Relaxed structures from a DFT study of a Si dangling bond (backed by three O) near the interface of SiO2 on Si(001) (model 3)

They can include metastable forms and reference structures, such as a clean host or a free molecule. Learned potentials proposed many of the starting structures, and made any amorphous part.

A reaction's end (H8O69Si133), relaxed in r2SCAN:
210
Lattice="10.8886 0 0 0 10.8886 0 0.5359 0.1607 30.0152" pbc="T T T"
O 2.846 8.204 0.145
O 8.343 2.723 0.255
Si 4.403 4.125 0.62
Si 1.68 7.118 0.596
Si 3.979 9.306 0.647
Si 1.271 1.26 0.68
Si 7.276 1.577 0.775
Si 9.453 3.792 0.844
Si 7.453 7.375 0.791
Si 9.127 9.101 0.764
Si 2.828 5.421 1.847
Si 2.839 0.037 1.946
Si 5.68 2.778 2.039
Si 8.333 5.521 1.984
Si 0.101 8.214 1.96
Si 5.589 8.198 1.982
Si 8.303 10.853 2.113
Si 0.062 2.61 2.164
Si 4.232 1.391 3.316
Si 1.5 4.085 3.315
Si 4.225 6.756 3.281
Si 1.468 9.573 3.338
Si 6.986 4.161 3.4
Si 9.729 6.798 3.38
Si 6.849 9.572 3.429
Si 9.644 1.273 3.522
Si 2.856 8.157 4.64
Si 2.867 2.741 4.69
Si 0.173 5.432 4.735
Si 5.566 5.463 4.733
Si 8.294 8.171 4.7
Si 5.531 0.049 4.768
Si 8.299 2.739 4.761
Si 0.158 10.849 4.815
Si 1.514 1.379 6.092
Si 6.92 1.395 6.114
Si 4.217 4.092 6.084
Si 9.687 4.079 6.1
Si 1.526 6.815 6.069
Si 6.939 6.824 6.086
Si 4.178 9.521 6.067
Si 9.644 9.499 6.116
Si 8.305 5.443 7.433
Si 0.138 8.144 7.442
Si 5.565 8.187 7.438
Si 2.844 10.886 7.446
Si 0.146 2.717 7.465
Si 5.569 2.748 7.464
Si 2.868 5.458 7.451
Si 8.292 10.9 7.454
Si 4.204 1.373 8.791
Si 9.657 1.362 8.832
Si 1.51 4.082 8.81
Si 6.95 4.096 8.818
Si 4.226 6.821 8.825
Si 9.672 6.785 8.8
Si 1.477 9.525 8.806
Si 6.916 9.55 8.811
Si 8.289 8.152 10.124
Si 2.874 2.727 10.174
Si 8.294 2.732 10.196
Si 11.029 5.423 10.162
Si 5.599 5.456 10.179
Si 2.845 8.185 10.179
Si 5.549 10.93 10.16
Si 11.019 10.877 10.182
Si 1.517 1.355 11.523
Si 6.879 1.398 11.549
Si 4.247 4.09 11.542
Si 1.502 6.772 11.521
Si 6.964 6.815 11.539
Si 9.624 9.495 11.497
Si 4.192 9.587 11.529
Si 9.679 4.088 11.553
Si 10.959 8.085 12.833
Si 5.58 8.221 12.823
Si 8.214 10.842 12.813
Si 11.059 2.707 12.871
Si 2.907 5.451 12.897
Si 8.323 5.453 12.928
Si 5.565 2.774 12.99
Si 2.85 10.925 12.954
Si 9.595 1.311 14.076
Si 1.429 9.432 14.131
Si 1.563 4.056 14.238
Si 4.279 6.891 14.213
Si 9.664 6.791 14.339
Si 6.888 9.524 14.262
Si 4.203 1.413 14.386
Si 6.969 4.159 14.351
Si 10.883 10.749 15.39
Si 8.378 2.675 15.542
Si 2.811 8.175 15.528
Si 11.101 5.39 15.602
Si 5.762 5.757 15.659
Si 8.265 8.195 15.65
Si 5.583 10.905 15.679
Si 3.048 2.974 15.768
O 1.07 0.889 16.086
Si 10.112 3.643 16.796
Si 7.264 1.151 16.934
Si 4.215 4.631 16.879
Si 1.787 6.565 16.904
Si 4 9.636 16.889
Si 9.405 9.759 16.919
Si 0.824 2 17.24
O 2.338 2.6 17.26
Si 6.912 7.129 17.258
O 3.01 5.611 17.439
O 8.346 10.909 17.447
H 3.093 10.567 17.619
O 6.742 1.992 18.233
O 5.007 4.009 18.159
H 9.712 4.017 18.165
O 1.069 7.211 18.216
O 9.986 8.997 18.252
Si 5.375 8.535 18.376
O 11.194 1.182 18.539
Si 6.303 3.401 18.896
O 7.55 4.449 18.914
O 9.552 6.434 18.958
Si 10.61 7.674 18.967
Si 7.976 6.017 19.135
O 5.995 9.806 19.239
O 4.749 7.513 19.511
Si 10.912 1.207 20.127
O 5.839 3.113 20.401
O 9.322 1.146 20.488
O 11.028 8.108 20.468
O 0.658 2.578 20.665
O 7.705 6.312 20.726
Si 5.655 10.381 20.722
O 4.669 0.77 20.755
O 0.7 10.753 20.75
O 3.248 2.925 21.015
Si 4.541 7.654 21.118
Si 4.714 2.317 21.238
O 1.596 4.943 21.351
Si 10.936 9.421 21.411
O 7.038 10.864 21.379
O 3.012 7.262 21.462
O 4.916 9.18 21.534
Si 8.594 0.24 21.631
Si 1.773 3.327 21.552
O 9.359 9.704 21.68
O 5.484 6.649 21.951
Si 6.979 6.088 22.165
Si 2.311 6.056 22.282
O 6.959 4.53 22.63
O 5.2 2.489 22.776
O 0.801 9.149 22.807
O 8.739 0.989 23.048
O 1.497 2.839 23.064
O 3.458 5.248 23.091
O 1.294 6.646 23.382
O 7.653 6.939 23.368
Si 6.182 3.482 23.604
H 1.942 3.267 23.804
Si 0.634 8.008 23.938
O 9.974 7.722 24.19
Si 8.091 1.214 24.503
O 7.192 2.561 24.465
Si 3.901 5.136 24.631
O 5.305 4.35 24.656
Si 8.553 7.196 24.686
O 7.199 10.795 24.909
O 2.707 4.255 25.298
O 4.05 6.595 25.301
O 1.309 8.477 25.309
O 9.325 1.449 25.522
O 8.725 5.8 25.508
O 7.941 8.346 25.659
O 5.429 8.852 25.743
H 2.672 10.542 25.79
Si 6.891 9.555 25.917
O 0.769 2.69 26.187
Si 4.53 7.67 26.418
Si 2.06 9.371 26.426
Si 2.051 3.578 26.61
Si 10.158 2.237 26.653
O 9.359 3.612 27.001
Si 8.987 5.197 26.989
O 3.225 8.399 27.052
O 3.184 2.637 27.272
O 5.365 4.141 27.416
O 6.975 10.187 27.412
O 5.388 6.828 27.52
O 0.975 9.867 27.53
O 1.668 4.765 27.627
O 10.223 6.03 27.663
O 5.415 1.439 27.771
O 7.633 5.41 27.842
O 10.343 1.178 27.875
Si 4.613 2.823 28.003
H 3.008 0.518 28.079
Si 6.045 5.459 28.097
Si 6.217 0.223 28.502
H 3.199 10.829 28.497
Si 0.601 5.54 28.557
Si 10.973 10.733 28.569
O 9.851 9.741 29.198
O 1.4 6.748 29.277
O 5.228 10.144 29.347
H 7.695 7.315 29.372
O 7.286 0.938 29.469
O 4.397 3.136 29.581
O 10.913 4.486 29.628
H 2.317 2.354 29.686
O 5.771 5.369 29.701
O 0.92 0.301 29.879

A reaction's end (H8O69Si133), relaxed in r2SCAN:
210
Lattice="10.8886 0 0 0 10.8886 0 0.5359 0.1607 30.0152" pbc="T T T"
O 8.322 2.7 0.244
O 2.815 8.189 0.151
Si 4.4 4.104 0.633
Si 1.66 7.097 0.604
Si 3.935 9.311 0.624
Si 1.288 1.279 0.713
Si 9.139 9.096 0.749
Si 7.251 1.558 0.772
Si 9.436 3.771 0.829
Si 7.453 7.374 0.769
Si 2.821 5.408 1.848
Si 5.579 8.207 1.944
Si 2.835 0.032 1.968
Si 8.326 5.515 1.967
Si 0.094 8.204 1.968
Si 5.678 2.768 2.055
Si 8.301 10.842 2.1
Si 0.048 2.615 2.173
Si 4.23 1.383 3.329
Si 1.491 4.084 3.322
Si 4.223 6.76 3.263
Si 1.459 9.565 3.346
Si 6.986 4.161 3.399
Si 9.717 6.787 3.377
Si 6.842 9.563 3.411
Si 9.634 1.265 3.519
Si 2.855 8.151 4.637
Si 2.859 2.736 4.693
Si 0.165 5.431 4.738
Si 5.561 5.467 4.723
Si 8.282 8.165 4.692
Si 5.534 0.039 4.768
Si 8.295 2.736 4.76
Si 0.148 10.845 4.816
Si 1.506 1.374 6.093
Si 6.918 1.391 6.112
Si 4.212 4.093 6.077
Si 9.683 4.074 6.101
Si 1.522 6.813 6.068
Si 6.932 6.821 6.084
Si 4.176 9.516 6.065
Si 9.633 9.494 6.112
Si 8.3 5.441 7.431
Si 2.865 5.456 7.449
Si 0.132 8.143 7.439
Si 5.561 8.184 7.439
Si 2.84 10.883 7.444
Si 0.142 2.715 7.467
Si 5.564 2.747 7.458
Si 8.288 10.897 7.454
Si 4.201 1.372 8.787
Si 9.654 1.359 8.832
Si 1.508 4.08 8.809
Si 6.945 4.094 8.815
Si 4.222 6.819 8.825
Si 9.669 6.783 8.797
Si 1.473 9.523 8.803
Si 6.912 9.548 8.811
Si 8.288 8.152 10.122
Si 2.872 2.726 10.173
Si 8.29 2.731 10.194
Si 11.026 5.423 10.159
Si 5.596 5.454 10.178
Si 2.841 8.184 10.176
Si 5.547 10.93 10.158
Si 11.017 10.875 10.182
Si 1.516 1.354 11.522
Si 6.877 1.397 11.549
Si 4.245 4.087 11.541
Si 9.676 4.087 11.549
Si 1.5 6.772 11.519
Si 6.962 6.814 11.537
Si 9.622 9.494 11.496
Si 4.19 9.587 11.526
Si 10.959 8.086 12.833
Si 5.58 8.223 12.819
Si 8.213 10.843 12.813
Si 11.057 2.708 12.867
Si 2.907 5.451 12.894
Si 8.322 5.453 12.925
Si 5.564 2.773 12.99
Si 2.85 10.924 12.952
Si 9.595 1.312 14.076
Si 1.429 9.434 14.131
Si 1.562 4.056 14.232
Si 4.28 6.892 14.208
Si 6.97 4.159 14.35
Si 9.664 6.791 14.336
Si 6.886 9.526 14.261
Si 4.203 1.41 14.386
Si 10.884 10.751 15.391
Si 8.377 2.676 15.543
Si 2.814 8.176 15.525
Si 11.102 5.39 15.598
Si 8.265 8.197 15.646
Si 5.765 5.761 15.654
Si 5.581 10.903 15.686
Si 3.048 2.975 15.761
O 1.07 0.883 16.098
Si 10.113 3.644 16.792
Si 7.265 1.151 16.939
Si 4.218 4.631 16.868
Si 1.792 6.563 16.895
Si 4.001 9.63 16.898
Si 9.405 9.76 16.914
Si 0.826 2.005 17.242
O 2.341 2.605 17.254
Si 6.914 7.132 17.256
O 3.016 5.61 17.432
O 8.349 10.909 17.447
H 3.092 10.56 17.625
O 5.013 4.004 18.143
O 6.749 1.991 18.243
H 9.718 4.02 18.162
O 1.076 7.211 18.207
O 9.992 8.996 18.244
Si 5.383 8.535 18.387
O 11.201 1.206 18.553
Si 6.309 3.408 18.891
O 7.557 4.454 18.901
O 9.56 6.434 18.95
Si 10.618 7.674 18.957
Si 7.983 6.02 19.128
O 6.003 9.816 19.236
O 4.784 7.514 19.538
Si 10.921 1.226 20.141
O 5.84 3.146 20.398
O 9.331 1.17 20.504
O 11.043 8.111 20.456
O 4.679 0.8 20.73
O 0.67 2.595 20.684
O 7.714 6.315 20.718
Si 5.659 10.407 20.712
O 0.698 10.762 20.753
O 3.255 2.95 21.039
Si 4.573 7.673 21.143
Si 4.723 2.339 21.238
O 1.597 4.966 21.402
Si 10.929 9.423 21.396
O 7.039 10.895 21.373
O 3.048 7.265 21.49
O 4.919 9.213 21.534
Si 8.598 0.243 21.627
Si 1.779 3.346 21.577
O 9.347 9.696 21.638
O 5.531 6.699 21.999
Si 7.022 6.109 22.176
Si 2.341 6.071 22.323
O 6.987 4.552 22.643
O 5.231 2.501 22.77
O 0.774 9.154 22.799
O 8.76 0.948 23.064
O 1.499 2.846 23.086
O 3.486 5.24 23.113
H 3.305 10.881 23.171
H 2.795 0.514 23.313
O 1.361 6.69 23.442
O 7.753 6.955 23.351
Si 6.215 3.487 23.603
H 1.953 3.26 23.827
Si 0.683 8.055 23.975
O 10.047 7.723 24.311
Si 8.099 1.194 24.509
O 7.226 2.556 24.452
O 5.341 4.339 24.669
Si 3.927 5.107 24.652
Si 8.594 7.201 24.711
O 7.186 10.791 24.921
O 2.746 4.201 25.31
O 4.055 6.559 25.335
O 1.399 8.626 25.287
O 9.325 1.412 25.541
O 8.71 5.792 25.522
O 7.95 8.349 25.667
O 5.434 8.821 25.728
Si 6.883 9.543 25.922
H 2.86 10.597 25.93
O 0.764 2.677 26.162
Si 4.55 7.645 26.432
Si 2.163 9.425 26.465
Si 2.042 3.556 26.614
Si 10.164 2.22 26.653
O 9.362 3.594 26.993
Si 8.974 5.172 26.995
O 3.255 8.372 27.082
O 3.13 2.604 27.33
O 5.303 4.139 27.423
O 6.936 10.167 27.424
O 5.418 6.82 27.535
O 1.642 4.769 27.595
O 1.094 9.931 27.575
O 5.385 1.433 27.739
O 10.194 6.018 27.682
O 7.617 5.345 27.849
O 10.368 1.18 27.888
Si 4.579 2.806 28.014
Si 6.032 5.431 28.107
Si 6.158 0.215 28.491
Si 0.584 5.518 28.555
Si 11.025 10.752 28.586
O 9.907 9.736 29.187
O 1.377 6.719 29.29
O 5.099 10.177 29.297
H 7.703 7.301 29.351
O 7.217 0.91 29.488
O 4.417 3.099 29.601
O 10.908 4.441 29.61
H 2.341 2.373 29.724
O 5.764 5.347 29.711
O 0.955 0.319 29.9

A reaction's end (H8O69Si133), relaxed in HSE06:
210
Lattice="10.8886 0 0 0 10.8886 0 0.5359 0.1607 30.0152" pbc="T T T"
O 2.852 8.194 0.178
O 8.34 2.722 0.288
Si 4.413 4.133 0.635
Si 1.688 7.109 0.624
Si 1.28 1.249 0.702
Si 3.98 9.3 0.674
Si 7.275 1.574 0.797
Si 7.468 7.374 0.825
Si 9.142 9.104 0.786
Si 9.455 3.787 0.87
Si 2.842 5.423 1.873
Si 2.834 0.022 1.976
Si 8.339 5.517 2.013
Si 0.107 8.207 1.982
Si 5.597 8.196 2.002
Si 5.679 2.776 2.055
Si 8.308 10.851 2.131
Si 0.069 2.603 2.179
Si 4.231 1.387 3.33
Si 1.506 4.082 3.328
Si 4.232 6.757 3.302
Si 6.985 4.158 3.417
Si 9.734 6.795 3.4
Si 1.468 9.563 3.364
Si 6.855 9.571 3.443
Si 9.649 1.271 3.537
Si 2.869 2.738 4.702
Si 0.179 5.428 4.746
Si 5.569 5.462 4.747
Si 2.86 8.152 4.657
Si 8.296 8.17 4.71
Si 5.533 0.048 4.777
Si 8.301 2.737 4.771
Si 0.158 10.846 4.83
Si 1.515 1.377 6.1
Si 6.922 1.393 6.12
Si 4.218 4.09 6.092
Si 9.69 4.077 6.105
Si 1.529 6.811 6.079
Si 6.942 6.823 6.094
Si 4.181 9.521 6.074
Si 9.643 9.497 6.125
Si 8.308 5.441 7.435
Si 0.139 8.142 7.444
Si 5.567 8.187 7.441
Si 2.846 10.885 7.449
Si 0.146 2.716 7.469
Si 5.571 2.746 7.465
Si 2.87 5.455 7.457
Si 8.292 10.899 7.457
Si 4.206 1.372 8.789
Si 9.657 1.361 8.831
Si 1.51 4.081 8.81
Si 6.951 4.095 8.815
Si 4.226 6.821 8.825
Si 9.673 6.784 8.798
Si 1.477 9.523 8.803
Si 6.916 9.55 8.811
Si 8.29 8.151 10.116
Si 2.875 2.726 10.167
Si 8.292 2.73 10.191
Si 11.029 5.423 10.157
Si 5.6 5.455 10.171
Si 2.843 8.184 10.173
Si 5.55 10.929 10.156
Si 11.019 10.875 10.174
Si 1.518 1.352 11.51
Si 6.878 1.397 11.543
Si 4.247 4.088 11.529
Si 9.677 4.088 11.54
Si 1.502 6.772 11.514
Si 6.963 6.815 11.527
Si 9.625 9.494 11.485
Si 4.19 9.587 11.518
Si 11.058 2.707 12.848
Si 10.958 8.088 12.822
Si 5.577 8.219 12.805
Si 8.214 10.837 12.799
Si 2.91 5.449 12.882
Si 8.32 5.453 12.91
Si 2.849 10.923 12.939
Si 5.561 2.774 12.976
Si 9.599 1.311 14.052
Si 1.43 9.436 14.119
Si 1.561 4.053 14.211
Si 4.279 6.89 14.195
Si 6.883 9.52 14.242
Si 6.965 4.161 14.33
Si 9.657 6.792 14.318
Si 4.198 1.411 14.368
Si 10.875 10.748 15.372
Si 8.376 2.675 15.505
Si 2.813 8.174 15.509
Si 11.101 5.391 15.564
Si 5.759 5.757 15.641
Si 8.246 8.183 15.631
Si 3.035 2.97 15.745
Si 5.581 10.902 15.655
O 1.047 0.871 16.102
Si 10.104 3.65 16.752
Si 7.264 1.153 16.9
Si 4.207 4.626 16.85
Si 1.782 6.56 16.873
Si 4.006 9.633 16.87
Si 9.388 9.751 16.881
Si 0.809 2.01 17.227
O 2.324 2.602 17.23
Si 6.902 7.122 17.251
O 3.004 5.606 17.404
O 8.34 10.908 17.406
H 3.098 10.565 17.59
O 5.008 4.009 18.124
H 9.689 4.044 18.109
O 6.744 2.004 18.191
O 1.052 7.199 18.178
O 9.98 8.986 18.205
Si 5.368 8.534 18.371
O 11.175 1.239 18.549
Si 6.297 3.4 18.869
O 7.54 4.45 18.905
O 9.542 6.44 18.948
Si 10.603 7.675 18.934
Si 7.972 6.013 19.131
O 5.985 9.804 19.232
O 4.745 7.519 19.508
Si 10.902 1.232 20.135
O 5.821 3.102 20.366
O 11.033 8.129 20.423
O 9.317 1.165 20.505
O 4.664 0.764 20.747
O 0.648 2.59 20.696
O 7.711 6.3 20.723
Si 5.651 10.38 20.713
O 0.691 10.767 20.729
O 3.24 2.917 21.014
Si 4.547 7.657 21.115
Si 4.707 2.312 21.22
O 1.603 4.942 21.378
Si 10.931 9.431 21.376
O 7.035 10.862 21.363
O 3.024 7.255 21.465
O 4.915 9.183 21.528
Si 8.588 0.236 21.626
Si 1.777 3.327 21.57
O 9.355 9.702 21.64
O 5.502 6.665 21.947
Si 6.989 6.088 22.164
Si 2.315 6.064 22.296
O 6.947 4.533 22.628
O 5.203 2.488 22.751
O 0.788 9.156 22.774
O 8.732 0.946 23.059
O 1.519 2.833 23.081
O 3.456 5.265 23.115
O 1.294 6.67 23.378
O 7.673 6.924 23.37
Si 6.176 3.475 23.591
H 1.949 3.271 23.819
Si 0.631 8.034 23.922
O 9.976 7.747 24.194
O 7.19 2.552 24.439
Si 8.087 1.209 24.506
Si 3.903 5.127 24.648
O 5.294 4.32 24.654
Si 8.563 7.207 24.69
O 7.192 10.805 24.942
O 2.704 4.253 25.315
O 4.072 6.575 25.325
O 1.314 8.526 25.278
O 9.321 1.467 25.517
O 8.752 5.824 25.526
O 7.936 8.356 25.653
O 5.429 8.844 25.765
H 2.692 10.558 25.807
Si 6.884 9.557 25.936
O 0.771 2.685 26.206
Si 4.529 7.664 26.434
Si 2.063 9.386 26.421
Si 2.049 3.578 26.627
Si 10.155 2.239 26.656
O 9.364 3.62 27.002
Si 8.994 5.204 27.002
O 3.211 8.392 27.039
O 3.186 2.648 27.293
O 5.37 4.144 27.434
O 6.954 10.185 27.434
O 5.378 6.829 27.547
O 0.973 9.872 27.523
O 1.656 4.761 27.64
O 10.222 6.026 27.699
O 5.415 1.449 27.807
O 7.631 5.418 27.837
O 10.329 1.167 27.866
H 3.025 0.503 28.045
Si 4.614 2.833 28.024
Si 6.048 5.462 28.111
Si 6.21 0.225 28.529
H 3.203 10.821 28.48
Si 0.601 5.53 28.585
Si 10.977 10.736 28.569
O 9.872 9.74 29.22
O 1.409 6.725 29.313
H 7.715 7.301 29.408
O 5.221 10.156 29.382
O 7.283 0.932 29.496
O 4.393 3.158 29.596
H 2.369 2.346 29.737
O 10.914 4.479 29.655
O 5.787 5.367 29.715
O 0.931 0.321 29.864

A reaction's end (H8O69Si133), relaxed in HSE06:
210
Lattice="10.8886 0 0 0 10.8886 0 0.5359 0.1607 30.0152" pbc="T T T"
O 2.823 8.182 0.182
O 8.319 2.702 0.278
Si 4.408 4.111 0.645
Si 1.668 7.091 0.629
Si 1.294 1.271 0.73
Si 3.94 9.304 0.651
Si 7.251 1.558 0.795
Si 7.465 7.375 0.806
Si 9.151 9.1 0.774
Si 9.435 3.77 0.858
Si 2.834 5.41 1.871
Si 2.83 0.019 1.99
Si 8.33 5.513 1.998
Si 0.099 8.198 1.988
Si 5.585 8.204 1.968
Si 5.674 2.766 2.07
Si 8.304 10.842 2.119
Si 0.053 2.609 2.188
Si 4.228 1.379 3.342
Si 1.497 4.081 3.333
Si 4.229 6.76 3.284
Si 6.983 4.158 3.416
Si 9.722 6.786 3.397
Si 1.46 9.558 3.367
Si 6.846 9.563 3.428
Si 9.637 1.264 3.534
Si 2.86 2.734 4.704
Si 0.172 5.427 4.748
Si 5.563 5.465 4.738
Si 2.858 8.148 4.652
Si 8.285 8.163 4.702
Si 5.535 0.04 4.777
Si 8.296 2.734 4.77
Si 0.149 10.842 4.829
Si 1.507 1.373 6.1
Si 6.918 1.39 6.119
Si 4.212 4.091 6.085
Si 9.685 4.073 6.105
Si 1.525 6.81 6.077
Si 6.934 6.821 6.092
Si 4.178 9.515 6.072
Si 9.633 9.492 6.12
Si 8.302 5.439 7.432
Si 0.133 8.141 7.439
Si 5.562 8.183 7.441
Si 2.842 10.882 7.446
Si 0.141 2.713 7.469
Si 5.566 2.746 7.46
Si 2.866 5.454 7.454
Si 8.288 10.896 7.456
Si 4.202 1.371 8.785
Si 9.653 1.358 8.83
Si 1.507 4.079 8.808
Si 6.946 4.093 8.811
Si 4.222 6.818 8.824
Si 9.669 6.782 8.794
Si 1.472 9.521 8.8
Si 6.912 9.548 8.809
Si 8.288 8.15 10.114
Si 2.872 2.725 10.164
Si 8.288 2.729 10.188
Si 11.026 5.424 10.153
Si 5.597 5.454 10.169
Si 2.839 8.183 10.17
Si 5.547 10.93 10.152
Si 11.016 10.873 10.173
Si 1.516 1.351 11.508
Si 6.876 1.396 11.541
Si 4.245 4.086 11.527
Si 9.674 4.088 11.536
Si 1.499 6.772 11.512
Si 6.961 6.815 11.524
Si 9.622 9.493 11.484
Si 4.186 9.588 11.513
Si 11.056 2.707 12.844
Si 10.957 8.089 12.821
Si 5.575 8.222 12.8
Si 8.213 10.838 12.799
Si 2.908 5.45 12.878
Si 8.319 5.453 12.906
Si 2.848 10.924 12.937
Si 5.559 2.773 12.976
Si 9.598 1.313 14.051
Si 1.429 9.438 14.117
Si 1.558 4.053 14.206
Si 4.278 6.892 14.189
Si 6.88 9.522 14.24
Si 6.964 4.162 14.327
Si 9.655 6.793 14.314
Si 4.197 1.408 14.368
Si 10.875 10.751 15.371
Si 8.374 2.676 15.505
Si 2.815 8.175 15.505
Si 11.1 5.391 15.56
Si 5.761 5.761 15.635
Si 8.245 8.185 15.626
Si 3.034 2.972 15.738
Si 5.578 10.901 15.66
O 1.047 0.866 16.113
Si 10.105 3.651 16.748
Si 4.209 4.628 16.84
Si 7.263 1.155 16.902
Si 1.785 6.559 16.865
Si 4.005 9.627 16.876
Si 9.387 9.752 16.876
Si 0.811 2.014 17.228
O 2.325 2.607 17.224
Si 6.903 7.127 17.248
O 3.007 5.607 17.398
O 8.341 10.909 17.405
H 3.095 10.56 17.595
O 5.013 4.007 18.11
H 9.694 4.045 18.107
O 6.748 2.004 18.196
O 1.058 7.201 18.17
O 9.983 8.988 18.197
Si 5.375 8.536 18.378
O 11.183 1.26 18.561
Si 6.303 3.409 18.861
O 7.548 4.455 18.888
O 9.549 6.442 18.94
Si 10.609 7.677 18.925
Si 7.978 6.017 19.122
O 5.989 9.817 19.225
O 4.779 7.521 19.532
Si 10.912 1.25 20.147
O 5.826 3.134 20.362
O 11.045 8.133 20.412
O 9.326 1.19 20.52
O 4.672 0.796 20.721
O 0.663 2.605 20.711
O 7.718 6.3 20.714
Si 5.653 10.407 20.7
O 0.688 10.776 20.732
O 3.251 2.951 21.03
Si 4.578 7.676 21.136
Si 4.718 2.337 21.216
O 1.601 4.965 21.43
Si 10.923 9.433 21.364
O 7.035 10.894 21.352
O 3.059 7.256 21.488
O 4.917 9.216 21.525
Si 8.591 0.241 21.62
Si 1.785 3.346 21.591
O 9.341 9.698 21.601
O 5.548 6.717 21.991
Si 7.03 6.11 22.173
Si 2.346 6.08 22.334
O 6.97 4.558 22.644
O 5.234 2.501 22.742
O 0.758 9.161 22.768
O 8.748 0.911 23.071
O 1.531 2.83 23.097
O 3.486 5.255 23.131
H 3.378 10.855 23.295
H 2.838 0.465 23.409
O 1.366 6.716 23.438
O 7.771 6.943 23.351
Si 6.205 3.48 23.591
H 1.96 3.263 23.839
Si 0.68 8.081 23.959
O 10.051 7.742 24.312
O 7.221 2.548 24.427
Si 8.094 1.191 24.511
O 5.322 4.306 24.668
Si 3.927 5.102 24.665
Si 8.603 7.21 24.712
O 7.181 10.801 24.953
O 2.733 4.217 25.327
O 4.085 6.548 25.346
O 1.399 8.671 25.259
O 9.323 1.435 25.53
O 8.734 5.813 25.536
O 7.947 8.358 25.657
O 5.437 8.819 25.759
Si 6.882 9.547 25.942
H 2.87 10.609 25.962
O 0.767 2.678 26.181
Si 4.549 7.639 26.447
Si 2.159 9.432 26.464
Si 2.042 3.559 26.631
Si 10.162 2.223 26.653
O 9.367 3.601 26.995
Si 8.984 5.181 27.005
O 3.238 8.358 27.067
O 3.143 2.617 27.336
O 5.327 4.132 27.44
O 6.931 10.167 27.445
O 1.637 4.756 27.623
O 5.405 6.813 27.558
O 1.082 9.922 27.572
O 10.202 6.013 27.705
O 5.378 1.43 27.776
O 7.622 5.362 27.846
O 10.355 1.166 27.873
Si 4.585 2.811 28.031
Si 6.04 5.431 28.12
Si 6.16 0.214 28.518
Si 0.585 5.512 28.582
Si 11.024 10.752 28.585
O 9.919 9.739 29.214
O 1.387 6.702 29.321
O 5.11 10.175 29.332
H 7.719 7.291 29.389
O 7.218 0.911 29.511
O 4.41 3.122 29.611
O 10.901 4.447 29.641
O 5.782 5.343 29.723
H 2.382 2.371 29.768
O 0.966 0.339 29.882
